Relaxed surfaces of Ni3MgO7 (P63)

Miller indices refer to the conventional cell with roughly a = 7.3 Å, c = 9.2 Å. A slab's termination, or an adsorbate's site, needn't be the most stable one. Unless it was free, the lattice is the bulk crystal's, which may come from another functional.

A (0001) slab (8 Mg, 24 Ni and 56 O atoms), relaxed in r2SCAN with the first 44 atoms held:
88
Lattice="7.3447 0 0 -3.6724 6.3607 0 0 0 32.1721" pbc="T T F"
Mg 3.672 2.12 11.851
O 4.225 0.48 12.874
O -0.551 1.501 12.928
O 1.975 2.462 12.874
O 4.817 3.419 12.874
O 0 4.24 12.91
O 2.648 5.133 12.928
O -2.097 6.087 12.928
Ni 5.765 0.306 13.883
Ni 1.055 1.215 13.883
Ni -1.067 3.007 13.87
Ni 1.602 3.933 13.87
Ni 4.197 4.84 13.883
Ni -0.535 5.781 13.87
O 0 0 14.811
O 2.495 0.766 14.896
O 5.434 1.778 14.896
O 0.536 2.779 14.865
O 3.088 3.817 14.896
O -1.534 4.507 14.865
O 0.998 5.436 14.865
Mg 3.672 2.12 15.631
Mg 0 4.24 16.541
O 5.77 0.273 17.619
O 1.024 1.228 17.619
O 3.672 2.12 17.601
O -1.145 2.942 17.565
O 1.697 3.898 17.565
O 4.223 4.86 17.619
O -0.552 5.881 17.565
Ni 4.207 0.579 18.56
Ni -0.525 1.521 18.574
Ni 2.07 2.427 18.56
Ni 4.739 3.354 18.56
Ni 2.617 5.146 18.574
Ni -2.093 6.055 18.574
O 0 0 19.501
O 2.674 0.925 19.556
O 5.206 1.854 19.556
O 0.585 2.544 19.586
O 3.136 3.582 19.556
O -1.762 4.582 19.586
O 1.177 5.595 19.586
Mg 0 4.24 20.321
O -1.234 2.811 7.944
O 1.854 3.886 7.944
O -0.621 6.023 7.944
O 5.779 0.259 8.093
O 1.007 1.226 8.093
O 3.672 2.12 8.095
O 4.231 4.876 8.093
Mg 0 4.24 8.326
Ni 4.18 0.609 9.007
Ni -0.549 1.498 9.037
Ni 2.11 2.437 9.007
Ni 4.728 3.315 9.007
Ni 2.65 5.136 9.037
Ni -2.1 6.087 9.037
O 0.514 2.731 9.893
O -1.564 4.55 9.893
O 1.05 5.44 9.893
O 0 0 10.013
O 2.657 0.944 10.035
O 5.198 1.829 10.035
O 3.162 3.587 10.035
Mg 0 4.24 11.026
Mg 3.672 2.12 21.138
O -0.523 1.522 22.321
O 0 4.24 22.287
O 2.615 5.147 22.321
O -2.093 6.052 22.321
O 4.174 0.615 22.387
O 2.118 2.439 22.387
O 4.726 3.307 22.387
Ni 5.781 0.316 23.288
Ni 1.055 1.196 23.288
Ni -1.033 3.004 23.302
Ni 1.588 3.964 23.302
Ni 4.181 4.849 23.288
Ni -0.554 5.754 23.302
Mg 3.672 2.12 23.88
O 0 0 24.199
O 0.553 2.735 24.231
O -1.581 4.514 24.231
O 1.027 5.473 24.231
O 2.451 0.703 24.364
O 5.51 1.771 24.364
O 3.056 3.887 24.364

A (11-20) slab (12 Mg, 36 Ni and 84 O atoms), relaxed in r2SCAN:
132
Lattice="9.3813 0 0 0 12.7214 0 0 0 25.1877" pbc="T T F"
O 8.917 11.807 7.022
O 4.714 5.892 7.231
O 4.074 4.77 7.307
Ni 0.483 3.908 7.379
O 9.248 7.97 7.464
O 5.681 8.397 7.616
O 8.639 9.234 7.632
Ni 9.308 0.622 7.682
O 0.697 2.253 7.788
O 1.276 5.418 7.809
Ni 4.658 9.769 8.122
O 8.489 7.022 8.15
Ni 0.267 10.715 8.221
O 3.2 1.748 8.32
Ni 3.107 0.011 8.413
O 5.583 2.732 8.549
O 8.515 4.196 8.537
Ni 4.747 7.046 8.537
O 1.252 12.416 8.642
O 3.471 11.005 8.721
O 4.953 0.12 8.799
Mg 2.861 4.484 9.029
Mg 7.179 8.531 8.989
Ni 0.104 5.749 9.201
O 3.832 8.547 9.211
O 8.492 1.238 9.28
O 1.147 9.813 9.473
Ni 4.502 1.776 9.551
Mg 6.851 3.687 9.64
Ni 0.068 2.773 9.657
O 3.787 6.055 9.683
O 5.753 10.158 9.685
O 8.598 11.292 9.768
O 1.039 7.061 9.961
O 1.003 4.352 10.17
O 5.812 7.443 10.158
Ni 4.572 11.602 10.166
Ni 0.174 0.084 10.3
O 3.64 3.176 10.306
Mg 2.294 8.503 10.379
O 8.37 8.701 10.522
O 1.107 1.608 10.591
O 8.428 5.92 10.749
O 3.625 0.385 10.792
O 5.743 4.748 10.833
Ni 4.851 8.933 10.77
Ni 0.055 10.117 10.868
O 8.334 3.263 11.074
O 5.7 2.026 11.168
Ni 4.779 6.228 11.202
O 3.716 10.284 11.211
Ni 9.344 7.398 11.376
O 1.119 11.607 11.462
O 5.735 12.123 11.527
Ni 4.697 3.542 11.694
O 3.807 7.753 11.747
O 8.509 0.287 11.796
Ni 0.014 4.668 11.786
O 1.006 8.898 11.903
Ni 4.739 0.747 12.217
O 3.75 5.054 12.183
Mg 7.469 1.87 12.322
O 0.946 6.172 12.35
O 5.765 9.09 12.33
Mg 1.841 1.899 12.396
O 8.452 10.46 12.449
O 3.762 2.261 12.739
O 5.637 6.549 12.838
Mg 6.531 10.822 12.791
O 1.074 3.631 12.858
Mg 2.778 10.851 12.866
O 8.44 7.667 13.005
Ni 0.048 11.975 12.971
O 5.697 3.823 13.285
O 8.497 4.968 13.44
Ni 4.704 8.053 13.402
O 3.818 12.434 13.392
Ni 0.007 9.18 13.494
O 1.044 0.598 13.66
O 5.81 1.115 13.725
Ni 4.653 5.323 13.812
O 8.406 2.437 13.977
Ni 0.089 6.494 13.986
O 1.009 10.695 14.02
O 3.643 9.458 14.114
Ni 4.746 2.604 14.32
Ni 0.16 3.788 14.418
O 3.737 6.802 14.439
O 1.052 7.974 14.355
O 8.315 12.336 14.395
O 5.797 11.113 14.596
O 3.679 4.02 14.666
Mg 6.985 4.218 14.809
O 8.331 9.545 14.882
Ni 4.864 12.637 14.887
Ni 9.263 1.119 15.021
O 1.121 5.279 15.029
O 5.693 8.369 15.018
O 5.729 5.66 15.227
O 3.907 1.429 15.42
O 1.063 2.564 15.503
O 8.477 6.667 15.504
Mg 2.161 9.034 15.548
Ni 4.759 9.949 15.531
Ni 9.193 10.946 15.636
O 5.838 2.908 15.715
O 3.801 11.483 15.908
O 8.523 4.174 15.977
Ni 4.794 6.972 15.987
Mg 2.488 4.191 16.199
Mg 7.552 8.237 16.159
O 0.263 12.601 16.388
O 5.943 0.306 16.546
O 8.162 1.717 16.467
O 0.893 9.99 16.639
Ni 0.056 5.676 16.65
O 3.824 8.525 16.651
Ni 7.797 12.711 16.775
O 7.891 10.973 16.867
Ni 4.958 2.006 16.967
O 3.798 5.699 17.038
Ni 9.349 2.952 17.066
O 5.967 7.304 17.378
O 5.387 10.468 17.4
Ni 4.618 12.1 17.505
O 3.949 3.487 17.556
O 0.99 4.324 17.571
O 4.558 4.751 17.723
Ni 5.174 8.814 17.809
O 8.764 7.951 17.88
O 0.023 6.83 17.957
O 4.227 0.914 18.165

A (10-13) slab (16 Mg, 48 Ni and 112 O atoms), relaxed in r2SCAN with the first 67 atoms held:
176
Lattice="7.3447 0 0 3.6724 21.2635 0 0 0 25.5549" pbc="T T F"
O 4.209 14.842 10.739
O 2.648 10.392 10.768
O 4.849 3.897 10.927
Ni 9.437 12.19 10.948
Ni 1.067 1.433 10.995
Mg 3.672 7.213 11.13
O 7.345 9.583 11.146
O 8.369 20.373 11.088
O 9.106 13.958 11.207
Ni 6.81 11.389 11.327
Ni 5.743 0.602 11.403
O 1.911 2.988 11.373
O 4.817 8.83 11.476
O 5.77 19.517 11.509
Mg 3.672 16.893 11.598
O 6.168 13.049 11.654
Mg 7.345 14.589 11.716
O 6.809 2.077 11.787
Ni 4.197 10.55 11.754
O 10.465 18.817 11.793
Ni 6.82 21.058 11.815
O 1.975 7.972 11.898
O 3.672 12.324 11.916
Ni 8.947 9.731 12.142
Mg 3.672 3.006 12.184
Ni 4.207 20.207 12.219
O 4.257 1.159 12.273
O 7.896 17.925 12.291
O 6.794 7.132 12.37
O 8.343 11.518 12.373
O 1.534 0.526 12.55
Ni 6.278 8.899 12.551
Ni 8.924 19.418 12.622
O 5.369 17.038 12.667
O 4.225 6.192 12.773
O 5.811 10.685 12.782
Ni 6.29 18.602 13.023
O 10.019 20.956 12.96
O 3.088 10.079 13.114
O 9.872 16.18 13.089
O 1.575 5.54 13.153
O 7.345 20.102 13.319
Ni 8.4 7.297 13.354
O 7.881 9.134 13.545
O 7.345 15.458 13.484
O 6.321 4.684 13.574
O 4.849 19.452 13.733
Ni 5.765 6.482 13.755
Ni 8.412 16.989 13.801
Mg 7.345 1.505 13.936
O 4.697 14.665 13.894
O 3.672 3.875 13.952
O 5.434 8.249 14.014
Ni 3.137 5.681 14.133
Ni 5.743 16.157 14.21
O 9.256 18.544 14.18
O 1.145 3.122 14.282
O 9.442 13.808 14.315
Mg 7.345 11.185 14.404
O 2.495 7.341 14.46
Mg 3.672 8.881 14.522
Ni 7.869 4.842 14.561
O 6.793 13.109 14.599
Ni 3.148 15.35 14.622
O 6.809 17.632 14.594
O 5.648 2.263 14.704
O 7.345 6.616 14.722
O 9.332 20.493 7.412
O 6.143 6.41 7.539
O 4.086 18.208 7.571
O 9.089 10.808 7.769
O 8.888 17.326 7.759
O 3.597 5.645 7.92
O 8.418 9.624 8.039
O 6.258 16.365 8.036
O 5.42 8.782 8.104
O 8.152 20.843 8.134
Ni 4.676 7.116 8.241
Ni 8.429 19.046 8.244
O 1.012 4.878 8.304
O 4.561 9.856 8.283
Ni 2.82 9.457 8.409
O 3.639 15.478 8.372
O 5.619 19.921 8.403
Ni 5.662 18.202 8.456
O 8.508 14.729 8.603
O 5.776 3.992 8.708
Ni 2.054 6.345 8.686
Mg 7.384 13.202 8.691
Mg 3.694 20.226 8.665
Ni 3.105 17.263 8.754
Mg 3.731 1.348 8.98
O 3.109 3.235 8.963
Ni 6.797 5.56 9.013
O 5.571 13.722 9.032
Ni 7.824 16.43 9.029
O 3.149 7.796 9.104
O 7.845 7.03 9.321
Mg 7.092 8.824 9.309
Ni 5.229 15.515 9.34
O 7.279 18.177 9.341
Ni 4.185 4.647 9.405
O 9.785 18.843 9.397
O 0.554 2.383 9.479
O 3.113 12.862 9.551
Ni 2.609 14.681 9.729
Ni 1.575 3.874 9.816
O 5.169 6.22 9.795
O 4.655 17.238 9.77
O 5.434 1.513 9.86
O 7.898 11.869 9.963
O 9.444 16.4 10.104
Ni 6.308 3.086 10.226
O 2.681 5.363 10.222
O 2.519 0.618 10.297
O 5.251 11.251 10.347
O 6.75 15.75 10.313
O 7.365 4.583 10.528
Ni 4.711 13.026 10.536
O 3.673 21.158 10.634
Ni 5.244 4.024 14.934
Ni 7.887 14.511 15.033
Mg 3.701 18.545 15.005
O 4.71 5.819 15.149
O 4.217 12.19 15.15
O 4.258 16.703 15.089
O 3.094 1.453 15.195
Ni 2.629 3.22 15.412
O 8.875 16.089 15.371
Ni 5.238 13.704 15.454
O 2.084 5.118 15.591
O 8.89 11.391 15.612
O 0.446 0.717 15.71
O 6.343 15.252 15.774
Ni 2.616 12.885 15.864
O 6.694 4.448 15.997
O 6.329 10.548 16.003
O 8.898 21.107 15.97
O 3.67 14.383 16.139
Ni 4.671 1.564 16.197
Ni 1.902 7.123 16.339
O 3.628 9.707 16.283
Mg 7.322 2.668 16.423
O 4.216 3.402 16.354
O 6.236 20.224 16.435
Mg 7.214 17.241 16.55
Ni 2.063 0.768 16.623
O 8.506 13.762 16.577
Ni 4.728 11.232 16.667
O 3.505 19.461 16.738
O 1.821 2.605 16.91
Mg 7.398 12.196 16.96
O 5.561 12.816 17.04
Ni 10.396 21.259 17.043
Mg 5.279 5.979 17.087
O 8.614 8.655 17.092
Ni 2.085 10.303 17.071
O 5.559 17.88 17.24
O 3.46 7.118 17.259
O 6.047 1.642 17.403
O 3.111 11.869 17.384
Ni 7.767 20.334 17.388
Ni 4.376 8.605 17.533
Ni 6.905 9.363 17.469
O 8.315 18.56 17.495
O 3.625 0.849 17.558
O 5.985 7.782 17.558
Ni 5.189 19.512 17.745
O 1.004 0.084 18.009
O 5.283 10.082 18.097
O 7.984 10.723 18.079
Ni 9.955 18.885 18.228
O 9.306 20.549 18.402
O 4.773 4.981 18.824
O 6.056 5.022 18.774
O 4.098 18.864 19.053

A (10-13) slab (16 Mg, 48 Ni and 112 O atoms), relaxed in r2SCAN with the first 67 atoms held:
176
Lattice="7.3447 0 0 3.6724 21.2635 0 0 0 25.5549" pbc="T T F"
O 4.209 14.842 10.739
O 2.648 10.392 10.768
O 4.849 3.897 10.927
Ni 9.437 12.19 10.948
Ni 1.067 1.433 10.995
Mg 3.672 7.213 11.13
O 7.345 9.583 11.146
O 8.369 20.373 11.088
O 9.106 13.958 11.207
Ni 6.81 11.389 11.327
Ni 5.743 0.602 11.403
O 1.911 2.988 11.373
O 4.817 8.83 11.476
O 5.77 19.517 11.509
Mg 3.672 16.893 11.598
O 6.168 13.049 11.654
Mg 7.345 14.589 11.716
O 6.809 2.077 11.787
Ni 4.197 10.55 11.754
O 10.465 18.817 11.793
Ni 6.82 21.058 11.815
O 1.975 7.972 11.898
O 3.672 12.324 11.916
Ni 8.947 9.731 12.142
Mg 3.672 3.006 12.184
Ni 4.207 20.207 12.219
O 4.257 1.159 12.273
O 7.896 17.925 12.291
O 6.794 7.132 12.37
O 8.343 11.518 12.373
O 1.534 0.526 12.55
Ni 6.278 8.899 12.551
Ni 8.924 19.418 12.622
O 5.369 17.038 12.667
O 4.225 6.192 12.773
O 5.811 10.685 12.782
Ni 6.29 18.602 13.023
O 10.019 20.956 12.96
O 3.088 10.079 13.114
O 9.872 16.18 13.089
O 1.575 5.54 13.153
O 7.345 20.102 13.319
Ni 8.4 7.297 13.354
O 7.881 9.134 13.545
O 7.345 15.458 13.484
O 6.321 4.684 13.574
O 4.849 19.452 13.733
Ni 5.765 6.482 13.755
Ni 8.412 16.989 13.801
Mg 7.345 1.505 13.936
O 4.697 14.665 13.894
O 3.672 3.875 13.952
O 5.434 8.249 14.014
Ni 3.137 5.681 14.133
Ni 5.743 16.157 14.21
O 9.256 18.544 14.18
O 1.145 3.122 14.282
O 9.442 13.808 14.315
Mg 7.345 11.185 14.404
O 2.495 7.341 14.46
Mg 3.672 8.881 14.522
Ni 7.869 4.842 14.561
O 6.793 13.109 14.599
Ni 3.148 15.35 14.622
O 6.809 17.632 14.594
O 5.648 2.263 14.704
O 7.345 6.616 14.722
O 9.331 20.492 7.406
O 6.14 6.401 7.529
O 4.087 18.212 7.572
O 9.096 10.802 7.761
O 8.888 17.325 7.758
O 3.599 5.638 7.917
O 8.431 9.619 8.035
O 6.259 16.362 8.037
O 5.432 8.775 8.117
O 8.157 20.843 8.136
Ni 4.674 7.107 8.23
Ni 8.428 19.045 8.241
O 1.013 4.873 8.301
O 4.566 9.849 8.272
Ni 2.829 9.45 8.403
O 3.64 15.48 8.373
O 5.622 19.927 8.402
Ni 5.667 18.206 8.452
O 8.509 14.73 8.603
O 5.777 3.989 8.706
Ni 2.053 6.341 8.679
Mg 7.382 13.208 8.696
Mg 3.696 20.218 8.651
Ni 3.106 17.265 8.753
Mg 3.732 1.343 8.978
O 3.11 3.232 8.963
Ni 6.796 5.556 9.007
O 5.569 13.723 9.032
Ni 7.824 16.431 9.029
O 3.15 7.79 9.098
O 7.845 7.027 9.312
Mg 7.1 8.821 9.313
Ni 5.229 15.517 9.34
O 7.28 18.178 9.34
Ni 4.185 4.644 9.404
O 9.785 18.845 9.394
O 0.554 2.382 9.479
O 3.113 12.862 9.551
Ni 2.61 14.682 9.729
Ni 1.576 3.873 9.815
O 5.17 6.221 9.789
O 4.653 17.238 9.774
O 5.434 1.512 9.861
O 7.898 11.869 9.962
O 9.445 16.401 10.105
Ni 6.308 3.086 10.226
O 2.685 5.356 10.225
O 2.52 0.618 10.298
O 5.251 11.25 10.347
O 6.751 15.75 10.314
O 7.365 4.583 10.524
Ni 4.711 13.026 10.535
O 3.673 21.157 10.635
Ni 5.247 4.021 14.936
Ni 7.887 14.509 15.033
Mg 3.677 18.555 14.967
O 4.218 12.195 15.149
O 4.261 16.718 15.092
O 3.114 1.424 15.19
O 4.714 5.815 15.152
Ni 2.637 3.202 15.408
O 8.877 16.087 15.37
Ni 5.24 13.705 15.455
O 2.086 5.113 15.594
O 8.889 11.401 15.61
O 0.474 0.702 15.694
O 6.346 15.257 15.775
Ni 2.617 12.887 15.866
O 6.701 4.439 15.994
O 6.335 10.553 16.009
O 8.928 21.081 15.956
O 3.672 14.388 16.138
Ni 4.689 1.546 16.187
Ni 1.923 7.116 16.321
O 3.632 9.712 16.282
Mg 7.345 2.663 16.422
O 4.225 3.378 16.354
O 6.261 20.171 16.446
Mg 7.253 17.213 16.539
Ni 2.088 0.733 16.614
O 8.506 13.764 16.578
Ni 4.731 11.236 16.669
O 3.612 19.433 16.725
O 1.843 2.566 16.907
O 8.597 8.675 17.011
Mg 7.401 12.196 16.968
O 5.564 12.821 17.041
Ni 10.435 21.233 17.023
Mg 5.286 5.987 17.097
Ni 2.09 10.308 17.066
O 3.48 7.115 17.25
O 6.075 1.611 17.385
O 3.113 11.874 17.383
O 8.41 18.554 17.372
Ni 7.83 20.311 17.352
O 3.651 0.812 17.55
Ni 4.385 8.611 17.532
Ni 6.907 9.369 17.468
O 5.991 7.786 17.576
O 5.824 17.869 17.631
Ni 5.2 19.471 17.785
O 1.021 0.06 17.998
O 5.28 10.093 18.1
O 7.992 10.72 18.083
Ni 9.987 18.85 18.222
O 9.351 20.534 18.379
O 6.146 4.978 18.73
O 4.866 4.916 18.816
O 4.094 18.859 19.1

A (10-12) slab (12 Mg, 36 Ni and 84 O atoms), relaxed in r2SCAN with the first 48 atoms held:
132
Lattice="7.3447 0 0 0 15.8064 0 0 0 25.4133" pbc="T T F"
Ni 5.274 6.388 10.631
O 5.648 4.614 10.703
O 3.672 12.263 10.935
Ni 4.739 13.825 10.975
O 2.138 7.441 11.092
O 5.583 15.423 11.072
Ni 2.605 5.642 11.181
O 3.121 3.871 11.317
O 6.76 6.903 11.526
O 1.024 11.555 11.479
Ni 2.07 13.079 11.525
O 3.136 14.599 11.641
O 0.552 3.018 11.88
Mg 0 15.584 11.866
O 5.77 10.787 12.045
O 4.209 6.05 12.118
Ni 6.82 12.358 12.074
Ni 4.727 4.208 12.255
O 0.585 13.782 12.281
O 5.248 2.444 12.37
O 3.12 10.149 12.449
Mg 3.672 8.221 12.599
Ni 4.207 11.592 12.622
O 1.762 5.263 12.736
O 5.206 13.208 12.666
Ni 2.093 3.477 12.795
O 2.648 1.676 12.936
Mg 0 5.974 13.125
O 0.551 9.359 13.098
Ni 1.58 10.887 13.158
O 2.674 12.461 13.218
Ni 6.81 2.756 13.309
O 6.168 4.448 13.337
O 0 0.947 13.452
O 5.369 8.553 13.626
O 3.672 3.781 13.723
Ni 6.29 10.156 13.698
O 0 11.684 13.723
O 4.817 0.264 13.911
Ni 4.197 2.006 13.879
Mg 3.672 14.418 13.857
O 2.528 7.783 14.193
O 4.849 11.118 14.246
O 0.998 3.069 14.316
Ni 1.602 1.269 14.406
O 1.975 15.301 14.478
O 0 7.144 14.71
Ni 1.067 8.706 14.75
O 1.784 4.537 6.855
O 7.181 1.687 7.199
Ni 0.749 3.285 7.229
O 6.785 8.99 7.507
O 6.13 12.472 7.635
O 4.643 0.909 7.737
Ni 6.435 10.814 7.692
O 0.943 10.858 7.672
Ni 5.632 2.456 7.889
O 4.017 3.218 8.108
O 6.656 3.92 8.066
O 4.234 7.995 8.068
O 2.067 0.151 8.279
Ni 3.095 1.705 8.324
O 1.593 11.898 8.312
Ni 1.067 9.19 8.378
Mg 2.767 4.745 8.513
O 1.584 7.411 8.581
O 6.777 15.312 8.678
Ni 0.489 0.954 8.832
O 1.536 2.628 8.762
O 5.138 10.303 8.767
Mg 0.026 13.403 8.859
Ni 5.701 8.555 8.96
O 6.311 6.78 9.15
Mg 3.438 11.251 9.21
O 2.562 9.518 9.299
O 4.198 14.493 9.328
Ni 5.231 0.214 9.394
O 6.318 1.782 9.509
Ni 3.153 7.824 9.483
O 3.675 6.033 9.685
O 0.011 8.872 9.885
O 1.71 13.747 9.874
Ni 2.608 15.326 9.948
O 3.68 1.024 10.002
O 1.213 5.308 10.037
Mg 7.288 3.721 10.105
Ni 0.529 7.098 10.077
O 6.21 12.906 10.431
O 1.161 0.493 10.468
O 4.66 8.173 10.505
O 5.814 2.323 14.852
O 1.913 10.306 14.855
Ni 6.284 0.524 14.971
O 6.86 14.582 15.118
O 4.693 6.427 15.226
O 3.081 1.802 15.288
Ni 5.733 7.943 15.3
O 6.793 9.476 15.4
O 4.335 13.709 15.619
Mg 3.66 10.489 15.695
O 2.083 5.628 15.771
O 0.53 0.962 15.912
Ni 3.139 7.204 15.855
O 4.242 8.648 16.078
O 1.717 13.226 16.076
Ni 1.117 14.95 16.06
Mg 0.081 3.088 16.324
O 6.784 4.959 16.267
Ni 0.52 6.423 16.402
O 1.528 8.05 16.453
O 5.451 0.156 16.552
Ni 5.822 14.152 16.594
O 6.293 12.338 16.734
Mg 3.752 1.1 16.941
Ni 5.226 5.657 16.863
O 6.349 7.329 16.995
Ni 3.221 13.53 17.034
O 2.607 15.246 17.136
O 3.549 11.742 17.242
O 4.95 2.881 17.298
O 1.768 3.318 17.359
Ni 2.519 4.862 17.365
Mg 7.169 9.381 17.408
Ni 0.62 12.552 17.355
O 4.447 4.117 17.462
O 3.663 6.389 17.474
O 0.099 14.357 17.513
O 0.958 10.957 17.775
O 1.154 5.835 17.975
Ni 5.143 11.847 18.013
O 4.745 13.701 18.065
O 5.691 10.297 18.341
